Relaxed structures: P3121 Se(10-10) on Immm RbO(011)

7 cells of Se(10-10) on 8 of RbO(011), with [2-423] along [11-1]; the film is strained by +2.5% and −2.0% in the plane and +0.6% along its normal. The learned potential PET-MAD placed the film on the substrate, for up to three pairs of terminations. DFT then relaxed up to 6 Å on each side of the interface, with the rest of the substrate held and the rest of the film rigid, and the same atoms of each slab alone.

The interface (O64Rb64Se126), relaxed in r2SCAN+rVV10:
254
Lattice="4.14 9.2067 0 -12.4201 9.2067 0 0 0 53.76" pbc="T T F"
Rb -0.013 1.628 7.081
Rb -6.223 6.231 7.081
Rb -2.083 6.231 7.081
Rb 2.057 6.231 7.081
Rb -8.293 10.835 7.081
Rb -4.153 10.835 7.081
Rb -0.013 10.835 7.081
Rb -6.223 15.438 7.081
O -4.156 4.455 7.636
O -0.016 4.455 7.636
O -10.366 9.058 7.636
O -6.226 9.058 7.636
O -2.086 9.058 7.636
O 2.054 9.058 7.636
O -8.296 13.662 7.636
O -4.156 13.662 7.636
O -4.157 5.443 8.784
O -0.017 5.443 8.784
O -10.367 10.047 8.784
O -6.227 10.047 8.784
O -2.087 10.047 8.784
O 2.053 10.047 8.784
O -8.297 14.65 8.784
O -4.157 14.65 8.784
Rb -2.082 3.648 9.326
Rb -8.292 8.251 9.326
Rb -4.151 8.251 9.326
Rb -0.011 8.251 9.326
Rb -10.362 12.854 9.326
Rb -6.222 12.854 9.326
Rb -2.081 12.854 9.326
Rb -8.292 17.458 9.326
Rb -4.14 5.509 11.648
Rb 0 5.509 11.648
Rb -10.35 10.112 11.648
Rb -6.21 10.112 11.648
Rb -2.07 10.112 11.648
Rb 2.07 10.112 11.648
Rb -8.28 14.716 11.648
Rb -4.14 14.716 11.648
O -2.07 3.704 12.184
O -8.28 8.307 12.184
O -4.14 8.307 12.184
O 0 8.307 12.184
O -10.35 12.911 12.184
O -6.21 12.911 12.184
O -2.07 12.911 12.184
O -8.28 17.514 12.184
O 0 0.08 13.341
O -6.21 4.683 13.341
O -2.07 4.683 13.341
O 2.07 4.683 13.341
O -8.28 9.287 13.341
O -4.14 9.287 13.341
O 0 9.287 13.341
O -6.21 13.89 13.341
Rb 0 2.878 13.877
Rb -6.21 7.481 13.877
Rb -2.07 7.481 13.877
Rb 2.07 7.481 13.877
Rb -8.28 12.085 13.877
Rb -4.14 12.085 13.877
Rb 0 12.085 13.877
Rb -6.21 16.688 13.877
Rb 0 0.149 16.189
Rb -6.21 4.752 16.189
Rb -2.07 4.752 16.189
Rb 2.07 4.752 16.189
Rb -8.28 9.356 16.189
Rb -4.14 9.356 16.189
Rb 0 9.356 16.189
Rb -6.21 13.959 16.189
O 0 2.947 16.725
O -6.21 7.55 16.725
O -2.07 7.55 16.725
O 2.07 7.55 16.725
O -8.28 12.154 16.725
O -4.14 12.154 16.725
O 0 12.154 16.725
O -6.21 16.757 16.725
O -4.14 3.926 17.881
O 0 3.926 17.881
O -10.35 8.53 17.881
O -6.21 8.53 17.881
O -2.07 8.53 17.881
O 2.07 8.53 17.881
O -8.28 13.133 17.881
O -4.14 13.133 17.881
Rb -2.073 2.135 18.431
Rb -8.278 6.722 18.438
Rb -4.137 6.737 18.446
Rb 0.003 6.746 18.439
Rb -10.353 11.324 18.422
Rb -6.207 11.324 18.435
Rb -2.063 11.346 18.448
Rb -8.281 15.927 18.417
Rb 0.023 4.046 20.726
Rb -10.32 8.569 20.742
Rb 2.107 8.639 20.732
Rb -8.256 13.165 20.726
Rb -4.148 4.037 20.791
Rb -6.217 8.57 20.788
Rb -2.047 8.662 20.786
Rb -4.121 13.183 20.802
O -8.27 15.961 21.229
O -2.066 2.224 21.272
O -6.215 11.328 21.321
O -10.329 11.355 21.266
O -8.263 6.711 21.361
O -4.129 6.786 21.361
O 0.059 6.834 21.367
O -2.031 11.379 21.427
O -2.031 3.267 22.333
O -10.341 12.393 22.325
O -8.266 16.979 22.311
O -8.293 7.755 22.409
O -4.121 7.848 22.395
O 0.072 7.896 22.395
O -6.226 12.369 22.375
O -2.046 12.434 22.462
Rb -0.012 1.419 22.96
Rb 2.166 5.938 23.026
Rb -6.274 15.153 23.049
Rb -2.001 6.11 23.075
Rb -8.311 10.54 23.089
Rb -4.152 10.606 23.129
Rb -6.194 6.027 23.225
Rb 0.118 10.687 23.197
Se 0.582 7.514 25.517
Se -8.64 12.856 25.699
Se -5.804 8.727 25.79
Se -2.095 11.535 25.869
Se -2.918 4.676 26.004
Se -4.859 15.526 26.167
Se -11.946 10.234 26.251
Se 1.666 4.212 26.625
Se -1.469 7.965 26.574
Se -7.879 9.43 26.746
Se 2.315 10.527 26.747
Se -4.308 11.906 26.659
Se -7.139 15.888 26.745
Se -5.035 5.326 26.863
Se 1.854 6.457 27.311
Se -1.138 10.104 27.534
Se -7.57 11.658 27.474
Se -4.727 7.566 27.578
Se -1.791 3.489 27.723
Se -4.104 13.977 27.789
Se -11.135 8.756 27.893
Se -4.549 3.542 29.718
Se -0.947 6.195 29.693
Se -7.513 7.482 29.719
Se 2.587 8.846 29.736
Se -3.884 10.168 29.709
Se -10.435 11.447 29.709
Se -6.86 14.122 29.728
Se -3.13 6.637 30.518
Se -6.082 10.59 30.507
Se -9.062 14.538 30.521
Se -0.187 2.674 30.573
Se -9.663 7.911 30.648
Se 0.402 9.255 30.579
Se -2.564 13.18 30.634
Se 0.033 4.887 31.427
Se -6.472 6.202 31.427
Se -2.924 8.833 31.427
Se -9.43 10.148 31.427
Se 0.625 11.463 31.427
Se -5.881 12.779 31.427
Se -8.838 16.724 31.427
Se 0.245 0.943 33.452
Se -2.712 4.889 33.452
Se 0.837 7.519 33.452
Se -5.669 8.834 33.452
Se -2.12 11.465 33.452
Se -8.626 12.78 33.452
Se -5.077 15.411 33.452
Se 1.638 4.004 34.319
Se -4.868 5.319 34.319
Se -1.32 7.95 34.319
Se -7.825 9.265 34.319
Se 2.229 10.58 34.319
Se -4.277 11.896 34.319
Se -7.234 15.841 34.319
Se -1.741 3.572 35.183
Se 1.808 6.202 35.183
Se -4.698 7.518 35.183
Se -11.204 8.833 35.183
Se -1.149 10.148 35.183
Se -7.655 11.463 35.183
Se -4.107 14.094 35.183
Se -4.486 3.573 37.208
Se -0.937 6.204 37.208
Se -7.443 7.519 37.208
Se 2.611 8.834 37.208
Se -3.895 10.15 37.208
Se -10.4 11.465 37.208
Se -6.852 14.095 37.208
Se -0.137 2.689 38.075
Se -3.094 6.635 38.075
Se -9.6 7.95 38.075
Se 0.455 9.265 38.075
Se -6.051 10.581 38.075
Se -2.503 13.211 38.075
Se -9.008 14.526 38.075
Se 0.033 4.887 38.939
Se -6.472 6.202 38.939
Se -2.924 8.833 38.939
Se -9.43 10.148 38.939
Se 0.625 11.463 38.939
Se -5.881 12.779 38.939
Se -8.838 16.724 38.939
Se 0.245 0.943 40.965
Se -2.712 4.889 40.965
Se 0.837 7.519 40.965
Se -5.669 8.834 40.965
Se -2.12 11.465 40.965
Se -8.626 12.78 40.965
Se -5.077 15.411 40.965
Se 1.638 4.004 41.831
Se -4.868 5.319 41.831
Se -1.32 7.95 41.831
Se -7.825 9.265 41.831
Se 2.229 10.58 41.831
Se -4.277 11.896 41.831
Se -7.234 15.841 41.831
Se -1.732 3.574 42.678
Se 1.816 6.204 42.678
Se -4.689 7.519 42.678
Se -11.195 8.835 42.678
Se -1.141 10.15 42.678
Se -7.646 11.465 42.678
Se -4.098 14.095 42.678
Se -4.512 3.626 44.861
Se -0.964 6.257 44.861
Se -7.469 7.572 44.861
Se 2.585 8.887 44.861
Se -3.921 10.202 44.861
Se -10.426 11.518 44.861
Se -6.878 14.148 44.861
Se -0.145 2.741 45.778
Se -3.103 6.687 45.778
Se -9.608 8.002 45.778
Se 0.446 9.318 45.778
Se -6.06 10.633 45.778
Se -2.511 13.263 45.778
Se -9.017 14.578 45.778
Se 0.007 4.94 46.571
Se -6.499 6.255 46.571
Se -2.951 8.886 46.571
Se -9.456 10.201 46.571
Se 0.598 11.516 46.571
Se -5.908 12.831 46.571
Se -8.865 16.777 46.571

The strained slab of P3121 Se(10-10) alone (Se126), relaxed in r2SCAN+rVV10:
126
Lattice="4.14 9.2067 0 -12.4201 9.2067 0 0 0 34.56" pbc="T T F"
Se 0.129 0.843 6.938
Se -2.828 4.788 6.938
Se 0.72 7.419 6.938
Se -5.786 8.734 6.938
Se -2.237 11.365 6.938
Se -8.744 12.681 6.937
Se -5.196 15.312 6.938
Se 1.526 3.942 7.775
Se -4.979 5.257 7.777
Se -1.431 7.888 7.775
Se -7.937 9.204 7.775
Se 2.118 10.518 7.776
Se -4.388 11.835 7.775
Se -7.347 15.78 7.775
Se -1.829 3.517 8.658
Se 1.719 6.147 8.658
Se -4.786 7.463 8.657
Se -11.292 8.778 8.659
Se -1.238 10.093 8.658
Se -7.744 11.409 8.657
Se -4.196 14.04 8.657
Se -4.601 3.547 10.79
Se -1.053 6.178 10.79
Se -7.559 7.493 10.79
Se 2.496 8.808 10.79
Se -4.01 10.123 10.79
Se -10.515 11.439 10.79
Se -6.967 14.069 10.79
Se -0.27 2.666 11.643
Se -3.228 6.611 11.643
Se -9.734 7.926 11.644
Se 0.321 9.242 11.643
Se -6.185 10.557 11.643
Se -2.636 13.187 11.643
Se -9.142 14.503 11.643
Se -0.057 4.873 12.515
Se -6.563 6.188 12.515
Se -3.014 8.819 12.515
Se -9.52 10.134 12.515
Se 0.534 11.449 12.515
Se -5.972 12.764 12.515
Se -8.929 16.71 12.515
Se 0.155 0.929 14.54
Se -2.803 4.875 14.54
Se 0.746 7.505 14.54
Se -5.76 8.82 14.54
Se -2.211 11.451 14.54
Se -8.717 12.766 14.54
Se -5.168 15.396 14.54
Se 1.547 3.99 15.407
Se -4.959 5.305 15.407
Se -1.41 7.936 15.407
Se -7.916 9.251 15.407
Se 2.138 10.566 15.407
Se -4.368 11.882 15.407
Se -7.325 15.827 15.407
Se -1.832 3.558 16.271
Se 1.717 6.188 16.271
Se -4.789 7.503 16.271
Se -11.295 8.819 16.271
Se -1.24 10.134 16.271
Se -7.746 11.449 16.271
Se -4.197 14.08 16.271
Se -4.577 3.559 18.297
Se -1.028 6.19 18.297
Se -7.534 7.505 18.297
Se 2.52 8.82 18.297
Se -3.985 10.136 18.297
Se -10.491 11.451 18.297
Se -6.942 14.081 18.297
Se -0.227 2.675 19.163
Se -3.185 6.62 19.163
Se -9.691 7.936 19.163
Se 0.364 9.251 19.163
Se -6.142 10.566 19.163
Se -2.593 13.197 19.163
Se -9.099 14.512 19.163
Se -0.057 4.873 20.028
Se -6.563 6.188 20.028
Se -3.014 8.819 20.028
Se -9.52 10.134 20.028
Se 0.534 11.449 20.028
Se -5.972 12.764 20.028
Se -8.929 16.71 20.028
Se 0.155 0.929 22.053
Se -2.803 4.875 22.053
Se 0.746 7.505 22.053
Se -5.76 8.82 22.053
Se -2.211 11.451 22.053
Se -8.717 12.766 22.053
Se -5.168 15.396 22.053
Se 1.547 3.99 22.92
Se -4.959 5.305 22.92
Se -1.41 7.936 22.92
Se -7.916 9.251 22.92
Se 2.138 10.566 22.92
Se -4.368 11.882 22.92
Se -7.325 15.827 22.92
Se -1.823 3.559 23.766
Se 1.726 6.19 23.766
Se -4.78 7.505 23.766
Se -11.286 8.82 23.766
Se -1.231 10.136 23.766
Se -7.737 11.451 23.766
Se -4.189 14.081 23.766
Se -4.603 3.612 25.95
Se -1.054 6.243 25.95
Se -7.56 7.558 25.95
Se 2.494 8.873 25.95
Se -4.011 10.188 25.95
Se -10.517 11.504 25.95
Se -6.968 14.134 25.95
Se -0.236 2.727 26.866
Se -3.193 6.673 26.866
Se -9.699 7.988 26.866
Se 0.355 9.303 26.866
Se -6.151 10.618 26.866
Se -2.602 13.249 26.866
Se -9.108 14.564 26.866
Se -0.084 4.926 27.659
Se -6.59 6.241 27.659
Se -3.041 8.871 27.659
Se -9.547 10.187 27.659
Se 0.507 11.502 27.659
Se -5.998 12.817 27.659
Se -8.956 16.763 27.659
